Relaxed point defects in RuMg7K8F24 (Pm-3m)

Each is one defect in a periodic cell, named by the atoms that it adds and removes. Nearby atoms may have rearranged, and its site needn't be the most stable one. Unless it was free, the lattice is the bulk crystal's, which may come from another functional.

K in place of one F atom (F47K17Mg14Ru2, charge +2), loosely relaxed in r2SCAN+rVV10:
80
Lattice="7.9717 7.9717 0 7.9717 0 -7.9717 0 7.9717 -7.9717" pbc="T T T"
Mg 11.949 11.943 -15.935
K 9.957 9.776 -14.179
K 14.044 13.993 -14.005
F 7.962 8.006 -13.879
F 11.891 11.935 -13.841
F 8.093 6.007 -11.964
F 5.973 7.923 -11.959
Mg 7.975 7.988 -11.962
Mg 11.946 7.986 -11.961
F 9.965 8.182 -11.961
F 7.916 10.064 -11.961
F 12.012 10.06 -11.959
K 9.963 11.693 -11.955
Mg 12.446 11.986 -11.962
F 14.215 12.043 -11.97
F 11.856 13.835 -11.96
Mg 11.95 15.922 -11.961
F 8.028 11.934 -10.086
F 11.901 11.934 -10.081
F 3.999 7.935 -9.982
F 7.963 8.002 -10.043
F 11.952 7.983 -9.964
F 8.027 3.983 -9.947
K 6.07 6.019 -9.917
K 9.96 5.974 -9.945
K 5.897 9.918 -9.934
K 14.025 9.911 -9.927
K 9.965 14.066 -9.861
K 9.957 9.772 -9.742
F 9.965 11.939 -8.078
F 5.971 3.973 -7.975
Mg 7.975 3.972 -7.961
F 3.996 5.956 -8.011
F 2.078 7.937 -8.012
Mg 11.974 7.95 -7.958
Mg 4.002 7.952 -7.992
F 5.907 7.966 -7.979
Ru 7.963 7.953 -7.964
F 13.878 7.965 -7.972
F 3.989 9.955 -7.963
F 7.947 10.029 -8.008
F 11.959 9.954 -7.986
F 5.972 11.945 -7.971
Mg 7.976 11.944 -7.99
Mg 11.948 11.944 -7.988
F 7.961 13.855 -8.04
F 7.945 2.058 -7.941
F 9.965 3.964 -7.884
F 7.96 5.882 -7.913
F 11.968 5.954 -7.94
F 10.049 7.933 -7.936
K 9.966 6.09 -6.088
K 5.898 1.947 -6.016
F 3.917 3.98 -6.004
K 1.987 5.975 -6.007
K 5.886 6.015 -6.029
F 11.971 7.933 -5.968
F 3.98 7.983 -5.986
K 6.054 9.911 -6.024
K 9.96 9.943 -5.976
F 8.036 11.955 -6.005
F 8.037 3.962 -5.866
F 7.949 7.91 -5.898
F 3.964 1.971 -3.99
F 1.99 3.935 -3.983
Mg 0.13 3.986 -3.99
Mg 3.849 3.987 -3.989
Mg 7.481 4.014 -3.992
F 5.711 4.068 -3.998
F 8.071 5.859 -3.99
F 3.86 6.009 -3.987
F 5.969 7.926 -3.988
Mg 7.976 7.948 -3.99
F 9.965 7.911 -3.988
F 7.987 9.941 -3.99
F 7.949 7.908 -2.082
K 1.988 1.972 -2.002
F 3.927 3.98 -1.975
K 5.888 6.013 -1.952
Ru 7.963 7.955 -0.013

K in place of one F atom (F47K17Mg14Ru2, charge -1, atomic moments summing to 1.2 μB), relaxed in r2SCAN+rVV10:
80
Lattice="7.9717 7.9717 0 7.9717 0 -7.9717 0 7.9717 -7.9717" pbc="T T T"
K 9.971 10.035 -13.874
F 11.962 11.974 -13.949
K 13.976 14.114 -13.934
F 8.026 7.993 -13.735
F 12.029 13.981 -12.064
Mg 7.958 4.001 -11.953
F 9.984 11.977 -12.014
Mg 12.005 11.97 -11.982
F 13.964 11.973 -11.963
F 5.981 8.028 -11.948
Mg 7.964 8.03 -11.896
Mg 11.995 8.037 -11.897
F 7.975 10.015 -11.88
F 11.986 10.006 -11.918
F 7.958 5.993 -11.842
F 9.994 8.043 -11.785
K 10.036 14.063 -10.549
F 4.017 7.97 -10.06
F 7.962 3.993 -9.974
F 7.922 7.981 -10.018
K 5.925 9.926 -9.975
K 9.976 9.967 -9.95
F 8.051 11.997 -9.975
F 11.922 12.028 -9.985
K 5.946 6.005 -9.941
K 9.97 5.997 -9.885
F 11.954 8.01 -9.949
K 14.08 9.877 -9.868
F 8.062 2.116 -7.97
F 5.979 3.945 -7.97
Mg 7.981 3.98 -7.974
Mg 11.949 3.988 -7.973
F 9.968 4.09 -7.978
F 4.052 5.937 -7.977
F 7.895 5.877 -7.979
F 11.972 5.973 -7.971
Ru 7.916 7.939 -7.973
F 10.024 7.948 -7.97
F 5.813 7.999 -7.974
Mg 12.003 7.98 -7.973
F 13.877 8.048 -7.975
Ru 0.933 8.097 -7.973
Mg 3.753 8.068 -7.974
F 3.915 10.009 -7.973
F 7.971 9.969 -7.963
F 11.965 9.969 -7.971
F 5.874 11.596 -7.97
F 9.967 11.662 -7.977
Mg 7.793 11.826 -7.974
Mg 11.981 11.914 -7.973
F 7.254 13.6 -7.979
K 9.543 13.974 -7.97
K 6.111 1.903 -6.079
K 9.971 5.998 -6.06
F 7.966 4.001 -5.974
F 3.946 4.059 -5.962
K 5.947 6.004 -6.007
F 11.957 8.01 -5.997
K 5.924 9.925 -5.972
K 9.977 9.969 -5.997
F 8.058 12.013 -5.973
F 4.016 7.969 -5.887
F 7.921 7.963 -5.929
K 2.062 6.09 -5.387
F 9.994 8.044 -4.16
F 7.96 5.992 -4.094
Mg 7.965 8.03 -4.052
F 7.977 10.015 -4.082
Mg 4.024 0.064 -4.05
F 4.013 2.035 -4.028
Mg 4.033 3.998 -3.964
F 5.992 4.002 -3.988
Mg 7.958 4.002 -3.995
F 5.981 8.027 -4
F 2.013 4.003 -3.928
F 4.058 6.009 -3.882
F 8.027 8.009 -2.212
K 2 2.063 -2.074
F 3.993 4.004 -1.997
K 6.003 6.147 -2.018

K in place of one Mg atom (F48K17Mg13Ru2, charge -1), loosely relaxed in r2SCAN+rVV10:
80
Lattice="7.9717 7.9717 0 7.9717 0 -7.9717 0 7.9717 -7.9717" pbc="T T T"
F 12.017 11.959 -13.971
K 13.917 13.963 -13.968
F 7.966 7.832 -13.89
K 9.911 10.002 -13.919
F 7.97 5.91 -11.956
Mg 7.969 7.808 -11.963
F 5.954 7.902 -11.959
F 9.983 7.903 -11.959
F 7.967 9.636 -11.973
F 12.017 9.948 -11.963
F 10.277 11.958 -11.962
Mg 12.098 11.958 -11.961
F 13.998 11.958 -11.962
F 12.017 13.967 -11.963
F 7.968 3.98 -10.037
K 5.946 5.992 -9.956
K 9.992 5.994 -9.954
F 7.966 7.848 -10.036
F 3.984 7.972 -9.964
F 11.957 7.973 -9.965
K 6.026 10.002 -10.008
K 9.91 10.001 -10.006
K 13.919 9.952 -9.954
F 12.018 11.96 -9.952
K 9.911 13.915 -10.004
F 7.965 11.953 -9.64
F 7.973 2.059 -8.101
Mg 7.97 3.987 -8.139
F 7.97 5.914 -8.115
F 5.955 3.987 -8.044
F 9.985 3.988 -8.047
F 3.982 5.981 -7.975
F 11.955 5.982 -7.975
F 2.069 7.974 -7.975
Mg 3.982 7.972 -7.974
F 5.897 7.97 -7.975
Ru 7.973 7.969 -7.976
F 10.042 7.976 -7.977
Mg 11.955 7.972 -7.974
F 13.869 7.97 -7.975
F 3.984 9.963 -7.975
F 11.957 9.963 -7.975
Mg 11.955 11.958 -7.975
F 5.954 11.955 -7.904
F 9.983 11.955 -7.909
F 7.967 10.03 -7.84
Mg 7.969 11.957 -7.813
F 7.965 13.884 -7.848
F 7.971 3.995 -6.312
F 3.916 3.983 -5.999
K 2.021 5.992 -5.997
F 3.983 7.972 -5.983
F 11.956 7.973 -5.983
K 5.947 9.951 -5.995
K 9.992 9.95 -5.995
K 6.027 2.03 -5.948
K 6.027 5.943 -5.947
K 9.911 5.943 -5.946
F 7.971 8.098 -5.918
F 7.971 11.962 -5.915
F 3.922 1.976 -3.987
F 1.94 3.985 -3.987
Mg 3.841 3.986 -3.989
F 5.66 3.988 -3.997
K 7.97 3.987 -3.991
F 3.919 5.995 -3.987
F 7.97 6.306 -3.984
Mg 3.983 7.972 -3.988
F 5.955 8.041 -3.991
F 9.984 8.042 -3.991
Mg 11.955 7.972 -3.988
Mg 7.97 8.134 -3.99
F 7.969 10.032 -3.994
Mg 7.969 11.957 -3.99
F 7.972 8.11 -2.063
K 2.02 1.979 -1.983
F 3.924 3.984 -1.98
K 6.027 5.943 -2.033
Mg 3.984 3.987 -0.004
Ru 7.969 7.972 -0.007

Mg in place of one F atom (F47K16Mg15Ru2, charge +1), loosely relaxed in r2SCAN+rVV10:
80
Lattice="7.9717 7.9717 0 7.9717 0 -7.9717 0 7.9717 -7.9717" pbc="T T T"
Mg 11.98 11.992 -15.902
K 13.998 13.98 -13.975
F 8.152 7.975 -13.877
K 9.957 9.988 -13.923
F 11.977 11.965 -13.93
Mg 7.946 4.024 -11.967
F 7.951 5.993 -11.962
Mg 4.043 7.971 -11.989
F 5.974 7.973 -11.973
Mg 7.992 7.971 -11.96
F 7.951 9.95 -11.96
Mg 7.946 11.919 -11.968
F 9.968 11.876 -11.983
Mg 11.988 11.919 -11.961
F 13.952 11.96 -11.956
F 9.977 7.967 -11.865
Mg 11.951 7.971 -11.914
F 11.986 9.949 -11.945
F 11.899 13.952 -11.876
F 7.935 4.064 -9.96
F 7.895 7.971 -10.032
F 7.932 11.874 -9.96
K 9.96 13.378 -9.969
K 5.985 5.969 -9.941
K 9.963 6.056 -9.935
F 3.872 7.97 -9.931
F 12.002 7.972 -9.933
K 9.963 9.884 -9.934
K 13.959 9.94 -9.894
K 5.985 9.974 -9.941
F 12.002 11.883 -9.946
Mg 1.95 7.972 -9.756
F 8.031 2.095 -7.996
F 3.937 5.97 -7.985
Ru 0.255 7.972 -7.995
F 5.859 7.968 -7.951
Ru 7.955 7.97 -7.961
F 10.033 7.978 -7.976
F 3.942 9.971 -7.983
F 8.038 13.847 -7.998
Mg 4.009 3.95 -7.93
F 5.977 3.99 -7.944
Mg 7.956 4.006 -7.936
F 9.976 4.068 -7.932
F 7.953 5.911 -7.944
F 11.962 5.986 -7.926
Mg 11.978 7.971 -7.936
F 7.948 10.032 -7.941
F 11.968 9.955 -7.925
Mg 7.956 11.936 -7.935
F 9.976 11.868 -7.929
F 5.977 11.954 -7.943
Mg 3.947 7.971 -7.831
F 13.887 7.965 -7.842
K 6.027 1.963 -6.003
F 4.006 3.977 -5.957
F 7.96 3.997 -5.961
K 1.986 5.955 -5.953
K 5.978 5.968 -5.969
K 9.967 5.957 -5.982
K 5.978 9.975 -5.969
K 9.967 9.985 -5.981
F 7.96 11.947 -5.96
F 3.931 7.97 -5.925
F 8.081 7.975 -5.888
F 11.852 7.968 -5.926
Mg 4.016 4.023 -3.988
F 5.98 3.982 -3.984
F 1.996 4.067 -4.014
F 4.015 5.992 -3.972
F 5.966 7.973 -4.021
Mg 7.889 7.972 -4.025
F 3.928 1.99 -3.907
F 8.025 5.97 -3.94
F 8.024 9.973 -3.94
F 9.958 7.972 -3.71
F 7.942 7.97 -2.11
K 1.989 2.564 -2.004
F 4.028 4.055 -1.974
K 5.986 6 -1.922

Mg in place of one F atom (F47K16Mg15Ru2, charge +3), loosely relaxed in r2SCAN+rVV10:
80
Lattice="7.9717 7.9717 0 7.9717 0 -7.9717 0 7.9717 -7.9717" pbc="T T T"
K 9.704 10.063 -14.742
K 14.035 14.035 -13.964
F 8.141 8.114 -13.858
F 10.767 11.564 -12.933
Mg 10.439 9.703 -12.493
F 8.599 10.112 -12.067
F 13.971 11.929 -12.083
F 7.977 6.003 -11.98
Mg 7.959 7.926 -11.952
F 6.027 8.092 -12.011
F 12.004 13.945 -11.988
F 10.034 7.997 -11.76
Mg 12.161 12.063 -11.716
F 11.99 9.924 -11.502
F 7.933 8.116 -10.062
F 7.907 4.054 -10.037
K 9.917 5.981 -9.982
F 4.055 7.994 -9.981
K 5.957 9.983 -9.953
F 8.049 11.924 -10.05
K 6.011 6.095 -9.909
F 12.029 7.766 -9.88
K 13.994 9.918 -9.934
F 11.821 12.083 -9.892
K 9.949 14.026 -9.915
K 9.928 9.955 -9.608
F 7.775 2.109 -8.166
Mg 7.876 4.061 -8.085
F 9.973 4.092 -8.137
F 2.067 7.972 -8.097
F 5.923 4.074 -8.03
F 7.962 5.947 -7.984
F 10.031 7.918 -7.987
Mg 3.974 8.036 -8.025
Ru 7.945 8.006 -7.961
Ru 15.913 7.983 -8.003
F 11.97 9.965 -7.998
F 3.976 10.07 -7.979
Mg 7.969 11.985 -7.957
F 7.999 13.898 -7.966
Mg 3.962 4.033 -7.928
Mg 11.962 7.937 -7.916
F 13.877 7.945 -7.928
F 7.912 10.078 -7.943
F 5.939 11.988 -7.942
F 9.952 11.991 -7.936
F 11.974 5.912 -7.795
F 3.972 6.076 -7.837
F 5.86 8.05 -7.833
K 5.906 1.996 -6.065
F 3.988 3.952 -6.001
F 7.986 3.961 -6.038
K 1.984 5.958 -5.99
K 6.017 5.959 -6.024
K 9.948 6.048 -6.025
F 11.953 7.984 -5.959
K 6.084 9.952 -5.973
K 9.963 9.959 -5.969
F 7.97 11.988 -5.985
F 7.999 7.938 -5.91
F 3.623 8.53 -5.692
Mg 3.976 3.96 -4.066
Mg 7.858 4.008 -4.057
F 4.03 5.942 -4.129
Mg 4.004 0.029 -4
F 3.962 1.995 -3.985
F 5.981 3.879 -4.037
F 1.996 4.008 -4.005
F 8.101 5.909 -4.02
F 6.026 7.918 -4.049
F 9.991 7.947 -3.952
Mg 8.021 7.954 -4.001
F 7.977 9.956 -3.993
Mg 8 11.961 -4.023
Mg 4.153 7.791 -3.81
K 1.964 2.009 -2.148
F 4.036 4.065 -2.122
F 7.897 7.902 -2.085
K 6.061 5.937 -1.972
Mg 3.996 4.045 -0.254

Mg in place of one F atom (F47K16Mg15Ru2, charge -1), loosely relaxed in r2SCAN+rVV10:
80
Lattice="7.9717 7.9717 0 7.9717 0 -7.9717 0 7.9717 -7.9717" pbc="T T T"
K 14.039 13.977 -14.066
F 11.966 11.903 -13.946
F 8.061 8.001 -13.836
K 10.234 9.831 -13.725
F 11.935 13.953 -12.07
F 7.974 5.986 -12.03
F 5.979 8.035 -12.049
Mg 8.02 7.979 -11.961
Mg 11.988 11.948 -11.954
F 13.97 11.963 -12
F 10.035 7.94 -11.894
F 8.035 9.937 -11.891
F 12.043 9.946 -11.892
Mg 8.029 11.905 -11.935
F 10.02 11.918 -11.892
K 5.875 6.147 -10.399
F 7.97 7.893 -10.076
F 7.93 4.216 -9.98
K 10.073 5.975 -9.975
F 4.002 7.955 -10.031
K 13.977 9.934 -9.964
F 7.976 11.922 -9.981
F 12.005 12.006 -9.98
K 9.842 13.974 -9.976
F 12.01 7.961 -9.944
K 6.06 9.907 -9.905
K 9.954 9.911 -9.865
Mg 7.392 5.172 -8.284
F 5.511 5.324 -8.119
F 9.996 3.765 -7.991
Mg 3.939 4.159 -7.99
F 11.981 5.927 -7.972
F 3.355 6.08 -7.958
Ru 7.978 7.634 -7.99
Mg 4.004 7.913 -7.977
F 5.901 7.929 -7.985
F 10.096 7.893 -7.986
Mg 12.003 7.985 -7.975
F 13.91 7.974 -7.959
F 4.137 9.943 -7.968
F 7.956 10.021 -7.971
F 12.017 10.03 -7.978
F 9.967 11.829 -7.977
Mg 4.033 11.9 -7.974
F 5.99 11.948 -7.964
Mg 7.993 11.91 -7.97
F 7.988 13.788 -7.975
Ru 8.072 0.279 -7.947
F 6.665 3.399 -7.888
F 2.163 8.291 -7.935
Mg 8.371 2.729 -7.628
K 9.93 9.922 -6.073
F 4.035 4.046 -5.989
K 9.993 5.939 -6.003
K 1.881 6.002 -5.963
F 11.962 7.978 -6.004
K 6.076 9.903 -6.036
F 7.995 11.919 -5.956
K 5.904 1.932 -5.922
F 8.219 3.786 -5.926
F 4.068 7.927 -5.916
F 7.979 7.91 -5.883
K 5.971 6.048 -5.741
F 3.982 1.998 -4.035
F 6.024 3.949 -4.01
Mg 0.021 3.996 -3.997
F 2.019 3.997 -3.976
Mg 4.02 3.983 -3.997
F 8.003 5.936 -3.983
Mg 8.009 7.973 -3.983
F 9.988 7.969 -4.038
Mg 11.946 7.982 -4.048
F 8.007 9.987 -3.969
F 4.039 5.964 -3.915
Mg 4.05 7.949 -3.929
F 6.022 7.97 -3.924
K 2.117 1.935 -2.115
F 8.045 8.008 -2.089
F 4.029 3.945 -2.003
K 6.085 5.994 -1.9

Mg in place of one F atom (F47K16Mg15Ru2, charge -3, atomic moments summing to 3.5 μB), loosely relaxed in r2SCAN+rVV10:
80
Lattice="7.9717 7.9717 0 7.9717 0 -7.9717 0 7.9717 -7.9717" pbc="T T T"
K 14.083 14.007 -14.04
K 9.984 10.069 -13.932
F 12.114 12.007 -13.917
F 7.998 8.104 -13.813
F 8.054 5.997 -12.06
F 10.045 8.106 -12.049
Mg 12.029 8.082 -11.991
F 12.029 10.03 -11.974
F 9.995 11.986 -11.974
Mg 4.04 7.974 -11.935
F 6.015 7.951 -11.941
Mg 8.029 8.008 -11.94
Mg 12.032 11.979 -11.937
F 14.041 11.989 -11.945
F 12.026 13.959 -11.928
F 7.999 9.979 -11.833
Mg 7.968 11.958 -11.833
K 10.194 6.277 -10.287
F 8.287 3.785 -10.218
K 6.029 6.074 -10.101
F 8.065 7.928 -10.086
K 14.118 9.943 -10.116
F 4.023 7.985 -9.99
F 12.06 8.056 -10.024
F 11.98 11.965 -9.97
F 8.082 11.95 -9.932
K 9.884 13.988 -9.927
K 6.143 9.832 -9.813
K 9.897 9.885 -9.847
Mg 9.271 4.311 -8.571
Ru 8.009 0.248 -7.976
Mg 4.022 3.963 -7.953
F 12.206 6.028 -7.978
F 3.433 6.147 -7.996
Ru 8.193 6.559 -8.006
F 5.898 7.931 -7.971
F 10.111 7.891 -8.007
Mg 4.015 7.99 -7.97
Mg 11.974 8.004 -7.979
F 13.86 8.047 -7.969
F 11.654 9.918 -7.955
F 4.171 10.012 -7.998
F 8.02 10.025 -7.975
F 6.048 11.947 -8.014
Mg 8.039 11.9 -7.969
Mg 4.103 12.004 -7.994
F 7.982 13.775 -7.978
F 8.381 2.747 -7.9
F 5.805 2.924 -7.943
F 2.143 8.374 -7.938
F 10.003 11.927 -7.916
F 5.505 5.205 -7.847
Mg 7.074 4.208 -7.478
K 1.91 6.084 -6.057
K 9.891 9.843 -6.105
K 6.15 9.861 -6.142
F 4.034 8.068 -5.959
F 7.975 11.956 -6.003
F 4.108 3.957 -5.945
F 8.067 7.913 -5.876
F 12.014 7.956 -5.932
K 5.957 1.814 -5.792
K 10.136 6.047 -5.829
F 7.569 3.842 -5.687
K 6.007 6.251 -5.723
F 2.096 4.048 -4.152
F 8.065 9.967 -4.13
Mg 8.073 11.961 -4.099
F 4.03 1.99 -3.962
Mg 4.056 4.008 -4.005
F 4.071 6.063 -4.041
Mg 8.054 7.99 -4.022
F 10.048 7.959 -3.967
F 6.037 8.072 -3.963
F 8.002 5.984 -3.888
F 5.989 4.02 -3.745
K 2.11 1.874 -2.091
F 4.039 4.066 -2.054
F 8.052 8.067 -2.144
K 6.103 6.068 -1.9

Mg in place of one F atom (F47K16Mg15Ru2, charge -2, atomic moments summing to 2.9 μB), loosely relaxed in r2SCAN+rVV10:
80
Lattice="7.9717 7.9717 0 7.9717 0 -7.9717 0 7.9717 -7.9717" pbc="T T T"
K 14.032 14.045 -14.028
K 9.842 9.972 -13.932
F 12.33 11.985 -13.919
F 7.912 8.101 -13.837
F 8.004 6.001 -12.089
F 9.975 8.102 -12.062
F 9.92 11.982 -12.121
F 5.947 7.976 -11.979
Mg 7.94 8.008 -11.958
Mg 11.965 8.111 -11.97
F 11.954 10.037 -11.968
Mg 11.966 11.977 -11.965
F 11.962 13.957 -11.962
F 7.938 9.989 -11.852
Mg 7.9 11.973 -11.78
F 13.993 11.979 -11.801
F 8.43 3.776 -10.317
K 10.096 6.342 -10.274
K 5.864 6.01 -10.059
F 7.991 7.936 -10.103
F 3.977 7.942 -9.989
F 11.992 8.086 -10
K 14.095 9.988 -10
F 11.689 11.991 -9.986
K 9.867 9.875 -9.859
F 8.196 11.952 -9.915
K 9.897 14.024 -9.896
K 6.122 9.783 -9.85
Mg 9.031 4.417 -8.679
F 5.63 3.761 -8.226
F 6.037 11.952 -8.227
F 4.128 9.975 -8.058
Ru 7.972 0.234 -7.984
F 12.107 5.997 -8.009
Ru 7.995 6.68 -7.996
F 5.879 7.906 -7.965
F 10.069 7.915 -8.003
Mg 4.02 7.985 -7.978
Mg 11.927 7.99 -7.983
F 2.131 8.092 -7.963
F 13.814 8.12 -7.998
F 7.979 10.017 -7.979
Mg 7.974 11.9 -7.979
Mg 4.181 11.967 -7.966
Mg 11.782 11.957 -7.954
F 7.969 13.787 -7.976
F 8.067 2.855 -7.918
F 3.874 5.982 -7.938
F 11.783 9.967 -7.909
F 9.913 11.958 -7.761
F 10.363 3.869 -7.525
Mg 7.081 4.432 -7.32
K 1.906 6.107 -6.081
K 9.83 9.804 -6.097
K 6.101 9.854 -6.114
K 5.855 1.859 -5.987
F 4.225 4.055 -5.952
F 11.966 7.958 -5.965
F 3.963 8.082 -5.967
F 7.769 11.957 -6.037
K 10.093 6.033 -5.885
F 7.972 7.901 -5.876
K 5.831 6.285 -5.728
F 7.303 3.901 -5.575
F 2.042 4.048 -4.359
Mg 8.012 11.964 -4.157
F 8.002 9.966 -4.146
F 3.973 2.005 -3.97
Mg 3.963 4.015 -3.961
F 3.995 6.073 -3.98
Mg 7.994 7.99 -4.018
F 9.994 7.962 -3.978
Mg 11.958 7.974 -3.991
F 7.926 5.994 -3.857
F 5.97 8.09 -3.934
F 5.869 4.023 -3.484
F 8.022 8.086 -2.135
K 2.08 1.816 -2.022
F 3.563 4.072 -1.957
K 6.071 6.145 -1.895

Ru in place of one F atom (F47K16Mg14Ru3, charge +1), loosely relaxed in r2SCAN+rVV10:
80
Lattice="7.9717 7.9717 0 7.9717 0 -7.9717 0 7.9717 -7.9717" pbc="T T T"
F 7.999 7.959 -13.959
K 10.005 9.988 -13.927
F 11.99 11.983 -13.948
K 13.896 13.975 -13.924
F 9.958 11.838 -12.077
F 7.967 5.986 -11.963
Mg 7.974 7.964 -11.976
F 9.981 7.982 -11.985
F 7.938 9.932 -12.004
Mg 11.995 11.927 -11.988
F 13.967 11.964 -11.951
Mg 7.973 3.996 -11.948
F 5.951 7.962 -11.914
Mg 11.986 7.983 -11.894
F 11.99 9.967 -11.935
F 11.953 13.936 -11.949
K 9.938 13.567 -10.343
F 8.015 7.977 -10.051
F 7.966 3.984 -9.959
K 6.004 5.973 -9.973
K 9.961 9.932 -9.958
K 6.023 9.984 -9.975
F 7.957 11.928 -10.003
F 11.955 11.964 -9.979
K 9.973 6.008 -9.935
F 11.959 7.992 -9.934
K 13.896 9.993 -9.939
F 3.846 7.913 -9.839
Ru 2.082 7.483 -8.475
F 6.008 7.891 -8.051
F 7.985 1.986 -7.986
F 5.952 4.034 -7.982
Mg 7.974 3.969 -7.98
F 9.981 3.95 -7.961
Mg 11.985 4.046 -7.96
F 8.018 5.893 -7.971
F 11.951 6.007 -7.954
F 3.85 6.11 -8.035
Ru 0.182 7.922 -8.026
Ru 8.038 7.972 -7.972
F 11.905 10.023 -7.952
F 8.003 10.056 -7.965
F 5.991 11.975 -7.975
Mg 7.958 11.981 -7.975
Mg 11.924 11.989 -7.977
F 9.938 12.055 -8.011
F 7.696 13.924 -7.975
F 10.079 8.009 -7.941
Mg 11.963 8.009 -7.932
F 13.83 8.076 -7.85
F 4.16 10.07 -7.922
Mg 4.252 8.208 -7.727
K 5.916 2.001 -5.97
F 7.938 3.938 -6.012
F 3.977 4.037 -5.985
K 6.027 5.967 -5.956
K 9.962 5.984 -6.012
K 9.957 9.969 -5.976
F 7.993 11.988 -5.972
F 4.152 8.015 -5.869
F 8.005 7.979 -5.888
F 11.899 7.987 -5.919
K 6.094 10.031 -5.912
K 2.022 5.904 -5.8
Mg 7.93 3.927 -4.044
F 1.999 4 -3.976
Mg 3.993 3.995 -3.978
F 5.963 3.966 -4.006
F 7.958 5.94 -4.015
F 3.994 5.985 -3.956
F 5.991 7.968 -3.973
Mg 7.958 7.968 -3.963
Mg 11.922 7.965 -3.955
F 7.996 9.971 -3.956
F 3.973 1.988 -3.939
F 9.936 7.931 -3.886
K 2.022 2.18 -2.076
F 3.996 4.008 -1.987
K 5.902 5.961 -2.008
F 7.688 7.965 -2.02

Ru in place of one F atom (F47K16Mg14Ru3, charge -1), loosely relaxed in r2SCAN+rVV10:
80
Lattice="7.9717 7.9717 0 7.9717 0 -7.9717 0 7.9717 -7.9717" pbc="T T T"
K 9.994 9.937 -13.965
F 11.991 11.975 -13.966
K 13.988 14.019 -13.968
F 7.872 8.111 -13.775
F 9.976 11.858 -12.112
Mg 4.02 7.981 -11.954
F 5.992 7.969 -11.957
Mg 11.998 11.927 -12.01
F 13.963 11.948 -11.963
F 12.003 13.934 -12.017
Mg 7.967 3.968 -11.929
F 7.959 5.975 -11.908
Mg 7.972 7.985 -11.917
F 9.986 7.967 -11.917
F 7.97 9.968 -11.908
F 11.979 9.965 -11.944
K 9.965 13.718 -10.445
F 7.951 4.057 -9.972
K 5.97 5.996 -9.96
F 4.212 8.031 -10.011
F 7.996 7.968 -10.015
F 11.945 7.981 -9.968
K 6.018 9.975 -9.972
K 9.976 9.954 -9.973
K 13.923 9.954 -9.973
F 8.012 11.912 -10.026
F 11.937 11.952 -10.006
K 9.983 5.976 -9.921
F 7.654 2.202 -8.076
Ru 1.86 6.943 -8.099
Mg 7.933 4.024 -7.986
F 9.954 4.007 -7.972
F 5.912 4.122 -7.975
F 3.953 5.94 -7.956
F 11.976 5.976 -7.971
Ru 8.008 7.976 -7.952
F 10.078 7.963 -7.967
Mg 12.004 7.984 -7.97
Mg 4.036 8.123 -7.953
F 13.877 8.054 -7.979
F 3.987 10.033 -7.962
F 8.071 10.031 -7.97
F 11.918 9.993 -7.973
F 5.95 11.731 -7.971
Mg 7.96 11.929 -7.979
Mg 4.005 11.969 -7.976
F 9.96 11.991 -8.016
Mg 11.931 11.954 -7.975
F 7.5 13.689 -7.999
F 7.98 5.92 -7.95
F 5.946 7.972 -7.94
Ru 0.293 8.113 -7.843
K 5.959 2.001 -6.012
F 3.953 3.974 -5.952
F 7.937 3.984 -5.997
K 5.964 5.998 -5.976
K 9.983 5.981 -6.027
F 11.954 7.985 -5.97
K 6.031 9.971 -5.964
K 9.976 9.957 -5.962
F 4.161 8.037 -5.916
F 8.006 7.978 -5.885
F 8.026 11.925 -5.939
K 2.007 5.826 -5.575
F 7.949 5.956 -4.058
F 4.001 1.993 -3.999
Mg 7.947 3.947 -4.035
F 5.976 3.97 -4
F 9.991 7.949 -4.007
Mg 4.017 7.98 -3.974
F 5.989 7.967 -3.989
Mg 7.976 7.986 -3.966
F 7.985 9.978 -4.016
F 2.006 3.918 -3.87
Mg 4.008 3.96 -3.946
F 4.025 5.967 -3.935
F 7.854 8.103 -2.099
K 1.965 1.945 -1.951
F 4.009 4 -1.984
K 6.008 6.056 -1.993
